Relaxed point defects in SiC (P63mc)

Each is one defect in a periodic cell, named by the atoms that it adds and removes. Nearby atoms may have rearranged, and its site needn't be the most stable one. Unless it was free, the lattice is the bulk crystal's, which may come from another functional.

Cu in place of one Si atom (C54CuSi53, charge +2, atomic moments summing to 0.6 μB), loosely relaxed in r2SCAN:
108
Lattice="9.2355 0 0 4.6178 7.9982 0 0 0 15.1064" pbc="T T T"
C 9.238 1.793 0.53
C 3.088 1.781 0.618
C 6.159 1.779 0.615
C 4.626 4.446 0.623
C 7.701 4.457 0.617
C 10.785 4.458 0.62
C 6.166 7.111 0.622
C 9.242 7.114 0.624
C 12.315 7.107 0.622
Si 3.091 1.823 2.484
Si 6.157 1.816 2.481
Cu 9.228 1.788 2.533
Si 4.623 4.447 2.504
Si 7.678 4.447 2.488
Si 10.8 4.463 2.496
Si 6.144 7.081 2.493
Si 9.245 7.104 2.5
Si 12.317 7.082 2.498
C 3.085 3.567 3.145
C 6.16 3.563 3.143
C 4.619 6.218 3.146
C 10.776 6.226 3.145
C 1.636 0.828 3.188
C 7.617 0.815 3.173
C 4.624 0.878 3.154
C 9.254 3.673 3.156
C 7.709 6.228 3.15
Si 4.619 0.903 5.046
Si 3.084 3.564 5.037
Si 6.158 3.563 5.036
Si 4.62 6.222 5.037
Si 7.691 6.224 5.038
Si 10.782 6.224 5.029
Si 1.53 0.9 5.071
Si 7.709 0.899 5.062
Si 9.238 3.546 5.053
C 3.086 0.003 5.662
C 6.151 0.002 5.658
C 9.235 0.002 5.665
C 4.619 2.678 5.657
C 7.695 2.676 5.656
C 10.779 2.678 5.661
C 6.156 5.34 5.658
C 9.237 5.35 5.653
C 12.314 5.341 5.657
Si 0.002 -0.001 7.564
Si 3.082 0.005 7.565
Si 6.161 0.005 7.562
Si 1.545 2.675 7.562
Si 4.622 2.675 7.556
Si 7.698 2.673 7.558
Si 3.084 5.336 7.555
Si 6.158 5.335 7.556
Si 9.238 5.335 7.562
C 1.543 0.893 8.181
C 4.623 0.894 8.179
C 7.701 0.893 8.18
C 3.084 3.559 8.179
C 6.162 3.558 8.179
C 9.24 3.558 8.18
C 4.623 6.222 8.181
C 7.699 6.223 8.18
C 10.782 6.223 8.178
Si 1.548 0.89 10.07
Si 4.625 0.89 10.069
Si 7.702 0.89 10.068
Si 3.088 3.557 10.068
Si 6.164 3.557 10.067
Si 9.243 3.559 10.068
Si 4.626 6.22 10.069
Si 7.704 6.223 10.071
Si 10.78 6.223 10.069
C 3.086 1.778 10.693
C 6.168 1.778 10.693
C 9.244 1.778 10.688
C 4.628 4.442 10.689
C 7.706 4.441 10.693
C 10.785 4.441 10.692
C 6.164 7.11 10.693
C 9.245 7.11 10.691
C 12.325 7.11 10.691
Si 3.096 1.77 12.575
Si 6.163 1.77 12.574
Si 9.247 1.778 12.57
Si 4.631 4.441 12.569
Si 7.71 4.452 12.574
Si 10.787 4.452 12.575
Si 6.177 7.105 12.576
Si 9.247 7.109 12.574
Si 12.317 7.104 12.575
C 0.012 0.001 13.198
C 1.549 2.663 13.196
C 4.631 2.662 13.2
C 7.712 2.663 13.196
C 3.095 5.327 13.202
C 6.169 5.328 13.202
C 9.25 5.331 13.203
C 7.711 7.993 13.207
C 10.787 7.992 13.204
Si 1.573 2.694 15.095
Si 4.626 2.674 15.079
Si 7.675 2.691 15.089
Si 3.092 5.332 15.081
Si 6.16 5.333 15.081
Si 9.246 5.34 15.084
Si 4.621 7.966 15.102
Si 7.707 7.997 15.089
Si 10.78 7.995 15.086

Co in place of one Si atom (C54CoSi53, charge -1, atomic moments summing to 1.7 μB), loosely relaxed in r2SCAN:
108
Lattice="9.2355 0 0 4.6178 7.9982 0 0 0 15.1064" pbc="T T T"
Si 4.614 2.658 0
Si 6.16 5.332 0.001
Si 9.237 5.325 -0.001
Si 7.689 7.997 0.004
Si 10.778 7.993 -0.001
C 9.216 1.782 0.535
C 3.067 1.781 0.628
C 6.155 1.778 0.618
C 4.618 4.44 0.625
C 7.694 4.443 0.62
C 10.776 4.444 0.623
C 6.147 7.113 0.628
C 9.232 7.109 0.626
C 12.312 7.102 0.622
Si 3.058 1.79 2.519
Si 6.182 1.773 2.506
Co 9.233 1.778 2.507
Si 4.625 4.438 2.516
Si 7.722 4.436 2.513
Si 10.765 4.45 2.52
Si 6.144 7.115 2.522
Si 9.237 7.106 2.518
Si 12.309 7.104 2.516
C 4.615 0.891 3.144
C 3.08 3.567 3.141
C 6.167 3.555 3.135
C 4.613 6.213 3.142
C 7.693 6.227 3.143
C 10.774 6.225 3.14
C 7.668 0.825 3.161
C 1.565 0.863 3.197
C 9.266 3.627 3.161
Si 1.538 0.894 5.043
Si 4.618 0.892 5.032
Si 7.703 0.887 5.019
Si 3.075 3.56 5.026
Si 6.165 3.556 5.021
Si 9.244 3.564 5.01
Si 4.616 6.226 5.026
Si 7.699 6.228 5.029
Si 10.769 6.229 5.023
C 3.082 0.007 5.673
C 6.15 0.008 5.668
C 9.234 0.003 5.667
C 4.617 2.678 5.654
C 7.701 2.673 5.652
C 10.774 2.678 5.665
C 6.154 5.339 5.655
C 9.232 5.348 5.67
C 12.309 5.342 5.657
Si 6.154 0.005 7.55
Si 9.232 0.004 7.549
Si 4.616 2.671 7.544
Si 7.697 2.67 7.539
Si 10.773 2.673 7.548
Si 6.156 5.338 7.545
Si 9.233 5.34 7.55
Si 12.31 5.339 7.546
Si 3.079 0.004 7.553
C 1.538 0.892 8.185
C 4.617 0.893 8.185
C 7.696 0.892 8.184
C 3.08 3.558 8.182
C 6.158 3.557 8.178
C 9.235 3.558 8.182
C 4.617 6.222 8.183
C 7.694 6.223 8.186
C 10.775 6.223 8.186
Si 1.538 0.889 10.07
Si 4.617 0.888 10.068
Si 7.696 0.889 10.069
Si 3.079 3.554 10.068
Si 6.158 3.554 10.065
Si 9.235 3.554 10.068
Si 4.618 6.22 10.068
Si 7.696 6.22 10.069
Si 10.774 6.22 10.069
C 3.081 1.773 10.695
C 6.156 1.773 10.693
C 9.237 1.774 10.695
C 4.621 4.439 10.696
C 7.697 4.442 10.692
C 10.777 4.441 10.693
C 6.16 7.105 10.694
C 9.237 7.107 10.697
C 12.314 7.105 10.693
Si 3.079 1.773 12.585
Si 6.157 1.773 12.582
Si 9.235 1.772 12.592
Si 4.62 4.437 12.587
Si 7.696 4.438 12.581
Si 10.778 4.437 12.583
Si 6.156 7.103 12.584
Si 9.237 7.104 12.587
Si 12.318 7.102 12.583
C 1.549 2.661 13.194
C 4.62 2.656 13.208
C 7.689 2.663 13.188
C 3.083 5.321 13.207
C 6.161 5.324 13.209
C 9.24 5.322 13.207
C 4.621 7.979 13.194
C 7.699 7.989 13.21
C 10.78 7.988 13.207
Si 9.226 0.012 15.103
Si 7.704 2.66 15.09
Si 10.752 2.662 15.103
Si 3.076 5.327 15.104

Co in place of one Si atom (C54CoSi53, charge +1), relaxed in r2SCAN:
108
Lattice="9.2355 0 0 4.6178 7.9982 0 0 0 15.1064" pbc="T T T"
Si 1.565 2.674 0.007
Si 7.682 2.671 0.005
Si 4.621 7.964 0.009
C 3.087 1.776 0.628
C 6.155 1.776 0.629
C 9.239 1.773 0.644
C 4.62 4.441 0.635
C 7.697 4.443 0.632
C 10.778 4.444 0.635
C 6.162 7.1 0.63
C 9.238 7.106 0.635
C 12.313 7.102 0.634
Si 3.09 1.809 2.498
Si 6.152 1.81 2.501
Co 9.245 1.768 2.523
Si 4.615 4.448 2.52
Si 7.673 4.435 2.506
Si 10.789 4.444 2.512
Si 6.145 7.086 2.502
Si 9.239 7.105 2.515
Si 12.318 7.095 2.51
C 4.614 6.225 3.15
C 10.772 6.223 3.15
C 1.546 0.889 3.151
C 4.619 0.887 3.152
C 7.693 0.898 3.151
C 3.078 3.564 3.15
C 6.147 3.565 3.152
C 9.23 3.551 3.151
C 7.7 6.222 3.151
Si 4.615 0.9 5.044
Si 3.076 3.563 5.043
Si 6.15 3.564 5.044
Si 4.614 6.226 5.043
Si 7.689 6.224 5.04
Si 10.775 6.224 5.036
Si 1.526 0.902 5.067
Si 7.704 0.907 5.063
Si 9.229 3.543 5.061
C 3.073 0.008 5.658
C 6.152 0.008 5.655
C 9.229 0.009 5.67
C 4.611 2.678 5.663
C 7.686 2.679 5.672
C 10.771 2.678 5.67
C 6.15 5.343 5.663
C 9.231 5.341 5.653
C 12.309 5.343 5.663
Si 3.074 0.006 7.562
Si 6.156 0.006 7.561
Si 9.232 0.004 7.568
Si 4.614 2.673 7.56
Si 7.69 2.673 7.568
Si 10.773 2.672 7.568
Si 6.153 5.338 7.56
Si 9.233 5.335 7.561
Si 12.311 5.338 7.56
C 1.538 0.891 8.191
C 4.617 0.891 8.185
C 7.695 0.892 8.19
C 3.078 3.558 8.189
C 6.155 3.558 8.189
C 9.234 3.557 8.19
C 4.617 6.223 8.189
C 7.695 6.223 8.185
C 10.774 6.223 8.186
Si 1.541 0.887 10.08
Si 4.619 0.887 10.077
Si 7.697 0.887 10.079
Si 3.08 3.555 10.077
Si 6.157 3.555 10.078
Si 9.237 3.554 10.079
Si 4.619 6.219 10.077
Si 7.698 6.219 10.077
Si 10.776 6.22 10.078
C 3.081 1.774 10.704
C 6.161 1.774 10.704
C 9.239 1.773 10.703
C 4.621 4.44 10.703
C 7.699 4.438 10.704
C 10.778 4.438 10.704
C 6.159 7.105 10.704
C 9.239 7.105 10.702
C 12.318 7.105 10.705
Si 3.086 1.767 12.589
Si 6.161 1.768 12.589
Si 9.241 1.77 12.588
Si 4.623 4.437 12.585
Si 7.703 4.439 12.589
Si 10.778 4.44 12.59
Si 6.166 7.102 12.589
Si 9.241 7.103 12.588
Si 12.316 7.102 12.59
C 1.543 2.654 13.22
C 4.626 2.656 13.212
C 7.708 2.653 13.22
C 3.086 5.321 13.216
C 6.164 5.32 13.214
C 9.243 5.323 13.217
C 4.625 7.991 13.222
C 7.704 7.987 13.218
C 10.781 7.987 13.218
Si 4.623 2.665 15.095
Si 3.084 5.325 15.1
Si 6.159 5.323 15.097
Si 9.24 5.328 15.103
Si 7.703 7.99 15.103
Si 10.777 7.991 15.104

Co in place of one Si atom (C54CoSi53, charge -3, atomic moments summing to 2.2 μB), loosely relaxed in r2SCAN:
108
Lattice="9.2355 0 0 4.6178 7.9982 0 0 0 15.1064" pbc="T T T"
Si 4.623 2.657 0
Si 7.731 2.65 0.007
Si 10.752 2.652 0.009
Si 6.17 5.347 0.007
Si 9.244 5.319 0.004
Si 12.312 5.349 0.008
Si 7.684 7.973 0.005
Si 10.799 7.971 0.005
C 3.081 1.773 0.626
C 6.162 1.773 0.624
C 4.622 4.44 0.624
C 7.697 4.437 0.628
C 10.783 4.438 0.628
C 9.239 7.108 0.629
C 9.243 1.877 0.665
C 6.241 7.054 0.666
C 12.237 7.051 0.664
Si 3.073 1.78 2.504
Si 6.162 1.781 2.504
Si 9.236 1.792 2.486
Si 4.618 4.457 2.502
Si 7.701 4.453 2.509
Si 10.77 4.452 2.508
Si 6.162 7.112 2.485
Si 9.235 7.109 2.512
Si 12.309 7.111 2.484
C 1.536 0.899 3.144
C 4.616 0.9 3.144
C 7.695 0.899 3.144
C 3.077 3.566 3.143
C 6.155 3.565 3.143
C 4.615 6.232 3.144
C 9.233 3.574 3.168
C 7.702 6.228 3.167
C 10.765 6.228 3.167
Si 1.535 0.903 5.018
Si 4.613 0.902 5.025
Si 7.691 0.903 5.018
Si 3.073 3.57 5.025
Si 6.154 3.57 5.024
Si 9.231 3.575 5.033
Si 4.613 6.235 5.017
Si 7.696 6.233 5.032
Si 10.766 6.232 5.032
C 3.071 0.019 5.659
C 6.15 0.019 5.658
C 9.228 0.018 5.654
C 4.61 2.684 5.658
C 7.688 2.683 5.659
C 10.769 2.683 5.659
C 6.148 5.35 5.658
C 12.309 5.35 5.658
C 9.229 5.351 5.672
Si 9.232 0.013 7.549
Si 3.075 0.012 7.553
Si 6.153 0.012 7.553
Si 4.615 2.678 7.555
Si 7.693 2.679 7.553
Si 10.771 2.679 7.554
Si 6.155 5.345 7.553
Si 9.231 5.345 7.555
Si 12.31 5.345 7.553
C 1.538 0.898 8.174
C 4.616 0.897 8.18
C 7.694 0.898 8.173
C 3.078 3.564 8.18
C 6.155 3.564 8.18
C 9.234 3.567 8.174
C 4.617 6.23 8.174
C 7.697 6.228 8.175
C 10.771 6.229 8.174
Si 1.537 0.885 10.07
Si 4.618 0.887 10.074
Si 7.7 0.886 10.068
Si 3.079 3.553 10.074
Si 6.158 3.553 10.073
Si 9.236 3.553 10.064
Si 4.619 6.223 10.069
Si 7.699 6.218 10.066
Si 10.774 6.218 10.064
C 3.08 1.77 10.693
C 6.161 1.77 10.694
C 9.238 1.783 10.672
C 4.621 4.437 10.692
C 7.701 4.436 10.691
C 10.776 4.437 10.69
C 6.171 7.095 10.672
C 9.239 7.101 10.692
C 12.306 7.095 10.67
Si 9.242 1.735 12.582
Si 3.077 1.759 12.591
Si 6.17 1.759 12.592
Si 4.623 4.436 12.59
Si 7.7 4.424 12.589
Si 10.784 4.425 12.589
Si 6.142 7.106 12.579
Si 9.242 7.097 12.59
Si 12.343 7.106 12.579
C 4.628 7.976 13.089
C 1.544 2.645 13.209
C 4.626 2.645 13.208
C 7.709 2.644 13.209
C 3.085 5.313 13.208
C 6.167 5.312 13.209
C 9.244 5.31 13.209
C 7.704 7.975 13.209
C 10.786 7.975 13.209
Co 4.623 7.993 15.1

Co in place of one Si atom (C54CoSi53, charge -2, atomic moments summing to 2.4 μB), relaxed in r2SCAN:
108
Lattice="9.2355 0 0 4.6178 7.9982 0 0 0 15.1064" pbc="T T T"
Si 4.622 2.661 0.002
Si 7.729 2.653 0.01
Si 10.753 2.654 0.011
Si 9.243 5.323 0.009
Si 6.17 5.35 0.01
Si 12.311 5.352 0.011
Si 7.684 7.975 0.008
Si 10.799 7.974 0.009
C 3.08 1.774 0.621
C 6.161 1.775 0.62
C 4.621 4.442 0.622
C 7.696 4.437 0.626
C 10.783 4.437 0.625
C 9.24 7.11 0.626
C 9.242 1.871 0.661
C 6.24 7.058 0.663
C 12.238 7.055 0.662
Si 3.073 1.775 2.5
Si 6.162 1.776 2.499
Si 9.236 1.786 2.484
Si 7.702 4.448 2.506
Si 10.77 4.448 2.505
Si 4.618 4.453 2.5
Si 6.163 7.108 2.485
Si 9.236 7.105 2.507
Si 12.308 7.108 2.484
C 1.536 0.893 3.142
C 4.616 0.894 3.141
C 7.695 0.893 3.142
C 3.078 3.559 3.139
C 6.154 3.559 3.139
C 4.616 6.227 3.142
C 9.234 3.567 3.163
C 7.702 6.222 3.163
C 10.766 6.222 3.164
Si 1.535 0.897 5.014
Si 4.613 0.896 5.02
Si 7.692 0.897 5.014
Si 3.073 3.564 5.019
Si 6.154 3.565 5.019
Si 9.231 3.569 5.027
Si 4.614 6.23 5.014
Si 7.696 6.227 5.027
Si 10.766 6.227 5.027
C 3.072 0.014 5.658
C 6.15 0.014 5.658
C 9.228 0.013 5.654
C 4.611 2.679 5.656
C 7.688 2.678 5.657
C 10.769 2.678 5.656
C 6.149 5.344 5.658
C 9.228 5.345 5.671
C 12.308 5.344 5.657
Si 3.075 0.008 7.547
Si 6.153 0.008 7.547
Si 9.232 0.007 7.544
Si 4.614 2.674 7.547
Si 7.692 2.674 7.546
Si 10.771 2.674 7.545
Si 6.154 5.34 7.546
Si 9.232 5.34 7.548
Si 12.31 5.34 7.546
C 1.538 0.894 8.177
C 4.616 0.894 8.184
C 7.694 0.894 8.177
C 3.077 3.56 8.183
C 6.155 3.56 8.183
C 9.234 3.562 8.176
C 4.616 6.225 8.178
C 7.697 6.224 8.178
C 10.771 6.224 8.177
Si 1.537 0.887 10.073
Si 4.619 0.888 10.078
Si 7.702 0.887 10.072
Si 3.079 3.556 10.077
Si 6.159 3.556 10.077
Si 9.237 3.556 10.067
Si 4.619 6.226 10.073
Si 7.699 6.22 10.069
Si 10.775 6.22 10.068
C 3.081 1.774 10.697
C 6.162 1.774 10.696
C 9.239 1.788 10.675
C 4.621 4.442 10.698
C 7.702 4.441 10.695
C 10.777 4.441 10.695
C 6.173 7.1 10.676
C 9.24 7.104 10.695
C 12.306 7.1 10.675
Si 9.242 1.745 12.589
Si 3.078 1.767 12.599
Si 6.169 1.767 12.599
Si 4.623 4.446 12.601
Si 7.699 4.435 12.599
Si 10.783 4.435 12.598
Si 6.142 7.115 12.588
Si 9.242 7.107 12.599
Si 12.342 7.115 12.589
C 4.628 7.986 13.087
C 1.544 2.656 13.208
C 4.626 2.656 13.208
C 7.708 2.655 13.209
C 3.084 5.325 13.209
C 6.168 5.324 13.21
C 9.244 5.322 13.21
C 7.704 7.985 13.209
C 10.785 7.986 13.21
Co 4.624 7.992 15.098

Co in place of one Si atom (C54CoSi53, atomic moments summing to 0.8 μB), loosely relaxed in r2SCAN:
108
Lattice="9.2355 0 0 4.6178 7.9982 0 0 0 15.1064" pbc="T T T"
Si 1.552 2.679 0.004
Si 7.7 2.675 0.005
Si 4.622 7.991 0.017
Si 7.701 7.995 -0.001
Si 10.784 7.993 -0.001
C 3.084 1.78 0.623
C 6.163 1.778 0.624
C 9.247 1.795 0.62
C 4.624 4.441 0.625
C 7.698 4.452 0.621
C 10.786 4.455 0.622
C 6.16 7.105 0.628
C 9.239 7.11 0.628
C 12.318 7.104 0.631
Si 3.067 1.794 2.502
Si 6.174 1.782 2.505
Co 9.218 1.786 2.538
Si 4.622 4.435 2.514
Si 7.703 4.443 2.504
Si 10.779 4.455 2.507
Si 6.144 7.094 2.511
Si 9.239 7.103 2.516
Si 12.313 7.089 2.518
C 1.543 0.861 3.15
C 4.615 0.888 3.144
C 3.078 3.561 3.138
C 6.163 3.555 3.137
C 9.256 3.61 3.121
C 4.615 6.207 3.143
C 7.694 6.224 3.141
C 10.773 6.221 3.141
C 7.681 0.829 3.156
Si 1.523 0.889 5.041
Si 4.614 0.891 5.032
Si 7.699 0.882 5.035
Si 9.236 3.548 5.018
Si 3.075 3.556 5.026
Si 6.159 3.554 5.025
Si 4.615 6.218 5.03
Si 7.693 6.222 5.027
Si 10.771 6.222 5.023
C 3.071 0.005 5.656
C 6.146 0.002 5.661
C 4.614 2.673 5.652
C 7.695 2.667 5.652
C 10.769 2.671 5.656
C 6.153 5.335 5.654
C 9.23 5.339 5.653
C 12.307 5.336 5.655
C 13.846 7.995 5.666
Si 4.616 2.669 7.546
Si 7.695 2.668 7.545
Si 10.772 2.669 7.549
Si 6.155 5.333 7.547
Si 12.311 5.334 7.548
Si 3.074 0.003 7.551
Si 6.153 0.002 7.552
Si 9.233 5.333 7.55
Si 13.85 7.997 7.555
C 1.537 0.889 8.183
C 4.616 0.89 8.182
C 7.695 0.888 8.183
C 3.079 3.554 8.179
C 6.158 3.553 8.178
C 9.235 3.554 8.181
C 4.618 6.218 8.183
C 7.695 6.221 8.181
C 10.776 6.22 8.183
Si 1.542 0.887 10.071
Si 4.621 0.887 10.07
Si 7.699 0.887 10.07
Si 3.081 3.553 10.068
Si 6.161 3.552 10.067
Si 9.239 3.553 10.069
Si 4.621 6.218 10.07
Si 7.7 6.219 10.069
Si 10.778 6.219 10.07
C 3.084 1.773 10.697
C 6.163 1.773 10.698
C 9.24 1.774 10.698
C 4.624 4.438 10.694
C 7.701 4.438 10.696
C 10.781 4.439 10.696
C 6.162 7.105 10.697
C 9.241 7.106 10.697
C 12.32 7.105 10.698
Si 3.086 1.771 12.585
Si 6.166 1.77 12.586
Si 9.244 1.773 12.588
Si 4.626 4.438 12.58
Si 7.705 4.439 12.584
Si 10.783 4.44 12.584
Si 6.165 7.105 12.587
Si 9.243 7.105 12.585
Si 12.322 7.105 12.587
C 1.55 2.659 13.21
C 4.629 2.657 13.207
C 7.708 2.658 13.212
C 3.091 5.323 13.207
C 6.166 5.323 13.207
C 9.246 5.325 13.209
C 4.628 7.993 13.216
C 7.706 7.989 13.212
C 10.785 7.988 13.212
Si 4.626 2.662 15.099
Si 3.089 5.33 15.098
Si 6.163 5.33 15.097
Si 9.245 5.332 15.101

Fe in place of one Si atom (C54FeSi53, charge -2, atomic moments summing to 3.5 μB), relaxed in r2SCAN:
108
Lattice="9.2355 0 0 4.6178 7.9982 0 0 0 15.1064" pbc="T T T"
Si 4.62 2.662 0.001
Si 7.722 2.657 0.01
Si 10.752 2.655 0.014
Si 6.171 5.346 0.007
Si 9.243 5.324 0.009
Si 12.311 5.358 0.014
Si 7.691 7.975 0.007
Si 10.795 7.974 0.008
C 3.079 1.774 0.622
C 6.156 1.776 0.62
C 4.62 4.445 0.621
C 7.696 4.438 0.625
C 10.783 4.439 0.627
C 9.24 7.111 0.626
C 9.233 1.89 0.678
C 6.252 7.052 0.658
C 12.226 7.059 0.673
Si 3.071 1.776 2.501
Si 6.16 1.777 2.501
Si 9.232 1.792 2.498
Si 7.7 4.45 2.506
Si 4.617 4.454 2.5
Si 10.769 4.451 2.507
Si 6.159 7.109 2.481
Si 9.234 7.107 2.508
Si 12.304 7.108 2.491
C 1.534 0.894 3.143
C 4.614 0.896 3.141
C 7.692 0.896 3.148
C 3.076 3.561 3.139
C 6.153 3.561 3.139
C 4.614 6.229 3.141
C 9.232 3.572 3.168
C 7.698 6.225 3.16
C 10.762 6.224 3.167
Si 1.534 0.898 5.016
Si 4.612 0.897 5.021
Si 7.689 0.899 5.019
Si 3.072 3.565 5.019
Si 6.153 3.565 5.02
Si 9.229 3.572 5.031
Si 4.613 6.231 5.014
Si 7.695 6.229 5.026
Si 10.763 6.228 5.03
C 3.071 0.015 5.658
C 6.148 0.015 5.66
C 9.227 0.014 5.655
C 4.61 2.68 5.656
C 7.687 2.68 5.659
C 10.768 2.679 5.657
C 6.148 5.345 5.657
C 9.226 5.347 5.671
C 12.307 5.345 5.657
Si 3.074 0.008 7.547
Si 6.152 0.008 7.549
Si 9.231 0.008 7.545
Si 4.613 2.674 7.548
Si 7.692 2.675 7.548
Si 10.771 2.674 7.546
Si 6.153 5.34 7.546
Si 9.231 5.34 7.548
Si 12.309 5.34 7.546
C 1.538 0.894 8.178
C 4.615 0.894 8.184
C 7.694 0.894 8.178
C 3.077 3.559 8.183
C 6.154 3.56 8.183
C 9.234 3.562 8.177
C 4.615 6.224 8.177
C 7.697 6.224 8.176
C 10.77 6.223 8.177
Si 1.538 0.886 10.073
Si 4.619 0.887 10.078
Si 7.701 0.885 10.072
Si 3.08 3.555 10.077
Si 6.159 3.555 10.077
Si 9.237 3.555 10.067
Si 4.619 6.225 10.072
Si 7.702 6.218 10.065
Si 10.774 6.219 10.066
C 3.081 1.773 10.697
C 6.162 1.773 10.697
C 9.239 1.787 10.675
C 4.621 4.441 10.697
C 7.703 4.439 10.695
C 10.777 4.44 10.696
C 6.175 7.096 10.669
C 9.24 7.103 10.695
C 12.305 7.098 10.675
Si 9.249 1.742 12.587
Si 3.079 1.764 12.598
Si 6.172 1.764 12.598
Si 4.625 4.444 12.598
Si 7.704 4.429 12.597
Si 10.785 4.432 12.598
Si 6.153 7.106 12.574
Si 9.247 7.104 12.597
Si 12.347 7.106 12.585
C 4.639 7.973 13.066
C 7.713 2.649 13.209
C 1.546 2.653 13.212
C 4.628 2.654 13.207
C 3.086 5.321 13.21
C 6.173 5.319 13.206
C 9.246 5.319 13.21
C 7.71 7.982 13.207
C 10.791 7.982 13.208
Fe 0.011 0.011 15.082

Fe in place of one Si atom (C54FeSi53, atomic moments summing to 3.5 μB), relaxed in r2SCAN:
108
Lattice="9.2355 0 0 4.6178 7.9982 0 0 0 15.1064" pbc="T T T"
C 9.219 1.78 0.533
C 3.07 1.78 0.625
C 6.155 1.777 0.617
C 4.617 4.441 0.625
C 7.695 4.443 0.62
C 10.775 4.445 0.624
C 6.149 7.111 0.626
C 9.232 7.109 0.625
C 12.311 7.103 0.623
Si 3.077 1.803 2.506
Si 6.166 1.788 2.496
Fe 9.239 1.771 2.508
Si 4.622 4.441 2.512
Si 7.705 4.44 2.505
Si 10.775 4.456 2.513
Si 6.145 7.093 2.51
Si 9.238 7.104 2.511
Si 12.307 7.09 2.509
C 4.617 0.887 3.146
C 3.079 3.567 3.143
C 6.163 3.557 3.138
C 4.612 6.216 3.144
C 7.697 6.225 3.144
C 10.772 6.225 3.142
C 7.651 0.827 3.17
C 1.589 0.853 3.2
C 9.259 3.63 3.168
Si 4.618 0.895 5.039
Si 7.7 0.89 5.045
Si 3.078 3.562 5.032
Si 6.161 3.558 5.028
Si 9.241 3.563 5.034
Si 4.616 6.223 5.032
Si 7.696 6.226 5.035
Si 10.771 6.227 5.029
Si 1.541 0.894 5.065
C 3.082 0.005 5.671
C 6.149 0.007 5.666
C 9.234 0.004 5.667
C 4.616 2.678 5.655
C 7.697 2.674 5.656
C 10.775 2.678 5.666
C 6.154 5.34 5.655
C 9.232 5.348 5.667
C 12.309 5.342 5.657
Si 4.616 2.672 7.55
Si 7.695 2.671 7.55
Si 6.155 5.338 7.549
Si 3.079 0.004 7.559
Si 6.153 0.005 7.556
Si 9.232 0.003 7.557
Si 10.774 2.674 7.555
Si 9.233 5.34 7.555
Si 12.31 5.339 7.551
C 1.539 0.892 8.183
C 4.617 0.893 8.185
C 7.696 0.892 8.183
C 3.079 3.559 8.182
C 6.157 3.557 8.179
C 9.235 3.558 8.182
C 4.617 6.222 8.183
C 7.694 6.223 8.185
C 10.774 6.224 8.185
Si 1.539 0.889 10.07
Si 4.618 0.889 10.069
Si 7.695 0.889 10.07
Si 3.079 3.555 10.069
Si 6.158 3.554 10.067
Si 9.235 3.555 10.069
Si 4.618 6.219 10.069
Si 7.696 6.22 10.069
Si 10.774 6.221 10.069
C 3.081 1.774 10.694
C 6.157 1.774 10.693
C 9.237 1.774 10.693
C 4.621 4.439 10.695
C 7.698 4.442 10.692
C 10.777 4.44 10.693
C 6.159 7.106 10.693
C 9.236 7.107 10.696
C 12.315 7.105 10.693
Si 3.08 1.772 12.581
Si 6.156 1.772 12.578
Si 9.236 1.772 12.583
Si 4.62 4.438 12.582
Si 7.697 4.44 12.578
Si 10.777 4.439 12.579
Si 6.158 7.102 12.579
Si 9.237 7.104 12.583
Si 12.316 7.101 12.579
C 1.547 2.66 13.195
C 4.621 2.656 13.206
C 7.692 2.662 13.19
C 3.083 5.321 13.206
C 6.161 5.324 13.207
C 9.24 5.323 13.206
C 4.621 7.982 13.194
C 7.699 7.989 13.209
C 10.78 7.988 13.206
Si 4.616 2.661 15.097
Si 7.693 2.667 15.08
Si 10.768 2.671 15.092
Si 3.078 5.326 15.096
Si 6.158 5.329 15.099
Si 9.237 5.328 15.098
Si 7.693 7.995 15.102
Si 10.776 7.992 15.098
Si 13.845 7.993 15.091
